Relaxed structures: R3m CsGeI3(11-20) on Fm-3m CaO(100)

2 cells of CsGeI3(11-20) on 9 of CaO(100), with [2-201] along [011]; the film is strained by +3.1% and −1.0% in the plane and −0.2% along its normal. The learned potential PET-MAD placed the film on the substrate, for up to three pairs of terminations. DFT then relaxed up to 6 Å on each side of the interface, with the rest of the substrate held and the rest of the film rigid, and the same atoms of each slab alone.

The interface (72 Ca, 12 Cs, 12 Ge, 36 I and 72 O atoms), relaxed in r2SCAN+rVV10:
204
Lattice="-10.1675 0 0 -3.3892 -10.1675 0 0 0 57.6" pbc="T T F"
Ca -11.861 -8.476 6.861
Ca -8.472 -8.476 6.861
Ca -5.083 -8.476 6.861
O -10.168 -6.781 6.892
O -6.779 -6.781 6.892
O -3.39 -6.781 6.892
Ca -11.861 -5.087 6.861
Ca -8.472 -5.087 6.861
Ca -5.083 -5.087 6.861
O -10.168 -3.392 6.892
O -6.779 -3.392 6.892
O -3.39 -3.392 6.892
Ca -8.472 -1.698 6.861
Ca -5.083 -1.698 6.861
Ca -1.694 -1.698 6.861
O -6.779 -0.003 6.892
O -3.39 -0.003 6.892
O -0.001 -0.003 6.892
O -11.863 -8.473 9.237
O -8.474 -8.473 9.237
O -5.085 -8.473 9.237
Ca -10.167 -6.779 9.227
Ca -6.778 -6.779 9.227
Ca -3.389 -6.779 9.227
O -8.474 -5.084 9.237
O -5.085 -5.084 9.237
O -1.695 -5.084 9.237
Ca -10.167 -3.39 9.227
Ca -6.778 -3.39 9.227
Ca -3.389 -3.39 9.227
O -8.474 -1.695 9.237
O -5.085 -1.695 9.237
O -1.695 -1.695 9.237
Ca -10.167 -0.001 9.227
Ca -6.778 -0.001 9.227
Ca -3.389 -0.001 9.227
Ca -11.862 -8.473 11.619
Ca -8.473 -8.473 11.619
Ca -5.084 -8.473 11.619
O -10.168 -6.778 11.619
O -6.778 -6.778 11.619
O -3.389 -6.778 11.619
Ca -8.473 -5.084 11.619
Ca -5.084 -5.084 11.619
Ca -1.695 -5.084 11.619
O -10.168 -3.389 11.619
O -6.778 -3.389 11.619
O -3.389 -3.389 11.619
Ca -8.473 -1.695 11.619
Ca -5.084 -1.695 11.619
Ca -1.695 -1.695 11.619
O -6.778 0 11.619
O -3.389 0 11.619
O 0 0 11.619
O -11.862 -8.473 14.016
O -8.473 -8.473 14.016
O -5.084 -8.473 14.016
Ca -10.168 -6.778 14.016
Ca -6.778 -6.778 14.016
Ca -3.389 -6.778 14.016
O -8.473 -5.084 14.016
O -5.084 -5.084 14.016
O -1.695 -5.084 14.016
Ca -10.168 -3.389 14.016
Ca -6.778 -3.389 14.016
Ca -3.389 -3.389 14.016
O -8.473 -1.695 14.016
O -5.084 -1.695 14.016
O -1.695 -1.695 14.016
Ca -6.778 0 14.016
Ca -3.389 0 14.016
Ca 0 0 14.016
Ca -11.862 -8.473 16.412
Ca -8.473 -8.473 16.412
Ca -5.084 -8.473 16.412
O -10.168 -6.778 16.412
O -6.778 -6.778 16.412
O -3.389 -6.778 16.412
Ca -8.473 -5.084 16.412
Ca -5.084 -5.084 16.412
Ca -1.695 -5.084 16.412
O -10.168 -3.389 16.412
O -6.778 -3.389 16.412
O -3.389 -3.389 16.412
Ca -8.473 -1.695 16.412
Ca -5.084 -1.695 16.412
Ca -1.695 -1.695 16.412
O -6.778 0 16.412
O -3.389 0 16.412
O 0 0 16.412
O -11.862 -8.473 18.809
O -8.473 -8.473 18.809
O -5.084 -8.473 18.809
Ca -10.168 -6.778 18.809
Ca -6.778 -6.778 18.809
Ca -3.389 -6.778 18.809
O -8.473 -5.084 18.809
O -5.084 -5.084 18.809
O -1.695 -5.084 18.809
Ca -10.168 -3.389 18.809
Ca -6.778 -3.389 18.809
Ca -3.389 -3.389 18.809
O -8.473 -1.695 18.809
O -5.084 -1.695 18.809
O -1.695 -1.695 18.809
Ca -6.778 0 18.809
Ca -3.389 0 18.809
Ca 0 0 18.809
O -10.165 -10.165 21.195
O -6.775 -10.166 21.219
Ca -11.858 -8.469 21.193
Ca -8.47 -8.475 21.203
Ca -5.086 -8.477 21.204
O -10.161 -6.782 21.213
O -6.781 -6.785 21.21
O -3.391 -6.78 21.201
Ca -11.858 -5.084 21.194
Ca -8.475 -5.088 21.2
Ca -5.083 -5.085 21.188
O -10.165 -3.389 21.203
O -6.781 -3.389 21.199
O -3.387 -3.39 21.204
Ca -8.474 -1.695 21.188
Ca -5.076 -1.693 21.193
Ca -1.697 -1.695 21.201
O -0.002 0 21.208
Ca -10.158 -10.165 23.538
O -11.871 -8.463 23.523
Ca -3.378 -6.779 23.545
O -11.847 -5.08 23.512
O -8.466 -5.082 23.547
O -5.112 -5.093 23.504
Ca -6.777 -3.381 23.535
O -8.482 -1.704 23.519
O -5.079 -1.703 23.516
O -1.689 -1.701 23.545
O -8.469 -8.477 23.562
O -5.076 -8.475 23.562
Ca -10.172 -6.773 23.588
Ca -6.78 -6.781 23.559
Ca -10.167 -3.395 23.552
Ca -3.386 -3.387 23.564
Ca -10.159 -0.003 23.551
Ca -3.386 -0.014 23.601
I -3.892 -5.087 26.481
I -7.411 -0.411 26.641
I -3.383 -0.784 27.575
I -10.214 -5.963 27.748
Ge -8.802 -9.121 27.757
Ge -1.892 -3.934 27.886
Cs -3.315 -8.465 28.354
Cs -6.732 -3.604 28.478
I -6.549 -7.156 30.122
I -9.943 -2.016 30.112
I -9.729 -9.637 30.305
I -2.998 -4.511 30.326
I -3.243 -8.446 32.231
Ge -4.961 -6.285 32.239
Cs -9.995 -5.973 32.231
I -6.632 -3.363 32.231
Ge -8.35 -1.201 32.239
Cs -3.216 -0.889 32.231
I -9.977 -9.764 34.347
I -6.59 -7.225 34.277
I -3.198 -4.68 34.347
I -9.979 -2.142 34.277
Ge -8.35 -8.827 36.403
Cs -3.216 -8.515 36.394
I -10.022 -5.905 36.394
Ge -1.572 -3.743 36.403
Cs -6.606 -3.431 36.394
I -3.243 -0.821 36.394
I -9.979 -9.767 38.44
I -3.2 -4.684 38.44
I -6.587 -7.222 38.51
I -9.977 -2.138 38.51
I -3.243 -8.446 40.557
Ge -4.961 -6.285 40.566
Cs -9.995 -5.973 40.557
I -6.632 -3.363 40.557
Ge -8.35 -1.201 40.566
Cs -3.216 -0.889 40.557
I -6.59 -7.225 42.603
I -9.979 -2.142 42.603
I -9.977 -9.764 42.673
I -3.198 -4.68 42.673
Ge -8.35 -8.827 44.729
Cs -3.216 -8.515 44.72
I -10.022 -5.905 44.72
Ge -1.572 -3.743 44.729
Cs -6.606 -3.431 44.72
I -3.243 -0.821 44.72
I -6.448 -7.115 46.719
I -9.837 -2.032 46.719
I -9.916 -9.678 46.869
I -3.138 -4.595 46.869
Cs -9.935 -5.992 48.574
Cs -3.157 -0.908 48.574
I -3.29 -8.484 48.989
I -6.679 -3.401 48.989
Ge -5.237 -6.535 49.121
Ge -8.626 -1.452 49.121
I -7.082 -7.791 50.669
I -10.472 -2.707 50.669

The strained slab of R3m CsGeI3(11-20) alone (12 Cs, 12 Ge and 36 I atoms), relaxed in r2SCAN+rVV10:
60
Lattice="-10.1675 0 0 -3.3892 -10.1675 0 0 0 38.4" pbc="T T F"
I -3.677 -5.348 7.036
I -7.063 -0.27 7.037
Ge -8.631 -9.185 8.594
Ge -1.853 -4.101 8.595
I -10.105 -6.054 8.757
I -3.322 -0.967 8.758
Cs -3.164 -8.637 9.095
Cs -6.555 -3.559 9.097
I -6.535 -7.228 10.818
I -9.923 -2.144 10.818
I -9.852 -9.728 10.983
I -3.075 -4.643 10.984
I -3.259 -8.552 12.948
Cs -10.011 -6.079 12.948
I -6.648 -3.468 12.948
Cs -3.232 -0.995 12.948
Ge -4.976 -6.39 12.956
Ge -8.366 -1.306 12.956
I -6.605 -7.331 14.994
I -9.995 -2.247 14.994
I -9.992 -9.869 15.063
I -3.214 -4.785 15.063
Ge -8.366 -8.932 17.119
Cs -3.232 -8.62 17.111
I -10.037 -6.01 17.111
Ge -1.587 -3.848 17.119
Cs -6.621 -3.537 17.111
I -3.259 -0.926 17.111
I -9.995 -9.873 19.157
I -6.603 -7.327 19.227
I -3.216 -4.789 19.157
I -9.992 -2.243 19.227
I -3.259 -8.552 21.274
Ge -4.976 -6.39 21.282
Cs -10.011 -6.079 21.274
I -6.648 -3.468 21.274
Ge -8.366 -1.306 21.282
Cs -3.232 -0.995 21.274
I -6.605 -7.331 23.32
I -9.995 -2.247 23.32
I -9.992 -9.869 23.39
I -3.214 -4.785 23.39
Ge -8.366 -8.932 25.445
Cs -3.232 -8.62 25.437
I -10.037 -6.01 25.437
Ge -1.587 -3.848 25.445
Cs -6.621 -3.537 25.437
I -3.259 -0.926 25.437
I -6.464 -7.221 27.435
I -9.853 -2.137 27.435
I -9.932 -9.784 27.586
I -3.154 -4.7 27.586
Cs -9.951 -6.097 29.291
Cs -3.172 -1.014 29.291
I -3.306 -8.59 29.705
I -6.695 -3.506 29.705
Ge -5.253 -6.641 29.838
Ge -8.642 -1.557 29.838
I -7.098 -7.896 31.386
I -10.487 -2.812 31.386
